Relaxed structures: In0.75Ga0.25As/In0.5Ga0.5As0.1875P0.8125 on In0.5Al0.5As(001)

Each layer is strained to the substrate's lattice, and an alloy is one quasirandom cell.

Bulk In0.5Ga0.5As0.1875P0.8125, strained in its (001) plane (3 As, 8 Ga, 8 In and 13 P atoms), relaxed in r2SCAN+rVV10:
32
Lattice="8.3099 0 0 0 8.3099 0 0 0 11.0209" pbc="T T T"
In 0.082 4.198 0.595
Ga 4.074 4.249 0.632
In 0.051 8.266 0.65
In 4.119 8.232 0.691
As 6.134 4.164 1.955
P 2.183 4.281 2.079
P 6.249 8.306 2.083
P 2.074 8.193 2.197
In 2.117 2.108 3.487
In 6.194 2.082 3.535
Ga 2.112 6.209 3.504
In 6.207 6.23 3.542
P 0.127 6.129 4.824
P 0.016 2.177 4.931
P 4.033 6.237 4.935
P 4.137 2.061 5.044
Ga 0.087 4.192 6.197
Ga 4.072 4.18 6.226
In 0.039 8.27 6.245
Ga 4.104 8.271 6.275
As 6.241 4.26 7.457
P 2.071 4.159 7.571
P 6.125 8.196 7.559
P 2.175 8.305 7.666
Ga 2.071 2.097 8.874
In 6.237 2.067 8.908
Ga 2.1 6.213 8.888
Ga 6.195 6.238 8.906
P 0.004 6.25 10.105
P 0.124 2.06 10.223
P 4.136 6.146 10.214
As 4.031 2.172 10.339

A superlattice of the two layers (28 As, 15 Ga, 33 In and 20 P atoms), relaxed in r2SCAN:
96
Lattice="8.3099 0 0 0 8.3099 0 0 0 34.7923" pbc="T T T"
In 0.028 4.176 0.832
Ga 4.132 4.181 0.77
In 0.046 8.293 0.786
In 4.121 8.29 0.779
As 6.111 4.184 2.218
As 2.207 4.172 2.286
As 6.226 8.29 2.288
As 2.096 8.296 2.382
In 6.165 2.098 3.797
In 6.172 6.219 3.85
In 2.149 2.104 3.867
In 2.152 6.208 3.924
As 8.292 2.091 5.287
As 8.287 6.225 5.35
As 4.178 2.079 5.507
As 4.197 6.234 5.565
Ga 4.179 0.025 6.894
In 8.278 0.029 6.871
Ga 4.183 4.132 6.889
In 8.278 4.132 6.872
As 2.177 0.001 8.288
As 2.171 4.153 8.267
As 6.122 0.098 8.389
As 6.136 4.06 8.368
In 2.125 2.089 9.839
Ga 6.166 2.094 9.835
In 2.14 6.219 9.841
In 6.176 6.221 9.84
As 8.2 2.067 11.208
As 0 6.246 11.317
As 4.249 2.166 11.371
As 4.162 6.137 11.478
In 8.284 4.124 12.813
In 4.184 0.027 12.876
In 8.268 0.034 12.855
Ga 4.18 4.123 12.862
As 2.164 4.117 14.258
As 6.144 4.13 14.323
As 2.074 0.024 14.375
As 6.223 0.019 14.471
In 2.108 2.104 15.919
In 2.11 6.195 15.852
In 6.195 6.181 15.929
In 6.188 2.125 16
As 0.021 6.218 17.399
As 0.027 2.086 17.468
As 4.126 6.147 17.508
As 4.109 2.168 17.581
In 0.076 4.18 18.994
Ga 4.078 4.189 18.966
In 0.024 8.279 18.991
In 4.136 8.286 19.02
As 6.119 4.156 20.314
P 2.198 4.251 20.421
P 6.241 8.307 20.437
P 2.075 8.206 20.503
In 2.118 2.093 21.831
Ga 2.124 6.211 21.808
In 6.194 2.079 21.882
In 6.195 6.228 21.877
P 0.133 6.127 23.122
P 0.018 2.173 23.259
P 4.026 6.239 23.255
P 4.137 2.056 23.375
Ga 0.093 4.195 24.5
Ga 4.071 4.181 24.536
In 0.042 8.26 24.55
Ga 4.104 8.267 24.588
As 6.245 4.264 25.751
P 2.07 4.161 25.869
P 6.126 8.193 25.854
P 2.176 8.302 25.963
Ga 2.071 2.095 27.157
In 6.238 2.067 27.191
Ga 2.102 6.213 27.173
Ga 6.198 6.239 27.194
P 0.009 6.263 28.377
P 0.128 2.05 28.497
P 4.136 6.143 28.484
As 4.03 2.179 28.613
In 0.085 4.2 29.851
Ga 4.073 4.255 29.925
In 4.116 8.231 29.963
In 0.063 8.265 29.956
As 6.155 4.17 31.211
P 2.161 4.29 31.343
P 6.237 8.307 31.347
P 2.098 8.189 31.492
In 2.115 2.127 32.743
In 6.204 2.089 32.777
Ga 2.109 6.193 32.791
In 6.224 6.23 32.794
P 0.117 6.212 34.106
P 0.016 2.098 34.169
P 4.06 6.135 34.179
P 4.146 2.183 34.265
